Relaxed structures from a DFT study of gaseous InF(NH2)2; name: diamidofluoroindium

They can include metastable forms and fragments. An ion may have rearranged or come apart. Learned potentials proposed many of the starting structures.

The neutral form of InF(NH2)2 (1 F, 4 H, 1 In and 2 N atoms, singlet), relaxed in ωB97X-D3(BJ):
8
pbc="F F F"
In 0.094 -0.342 0.201
F 0.564 -1.976 1.18
N 0.964 -0.243 -1.595
H 1.132 0.667 -1.998
H 1.777 -0.827 -1.72
N -1.135 0.85 1.233
H -1.648 0.405 1.98
H -1.748 1.466 0.719

The cation of InF(NH2)2 (1 F, 4 H, 1 In and 2 N atoms, charge +1, doublet), relaxed in ωB97X-D3(BJ):
8
pbc="F F F"
In -0.054 -0.563 0.588
F 0.938 -2.157 0.84
N 1.077 -0.137 -1.315
H 1.067 0.676 -1.936
H 1.753 -0.829 -1.654
N -1.226 0.89 1.151
H -1.873 0.696 1.904
H -1.682 1.424 0.422

The anion of InF(NH2)2 (1 F, 4 H, 1 In and 2 N atoms, charge -1, doublet), relaxed in ωB97X-D3(BJ):
8
pbc="F F F"
In -0.071 -0.85 -0.154
F -1.963 -0.702 -0.967
N -0.167 -0.152 1.855
H -0.881 -0.668 2.362
H -0.501 0.809 1.82
N 0.975 0.603 -1.303
H 1.97 0.4 -1.351
H 0.639 0.559 -2.262
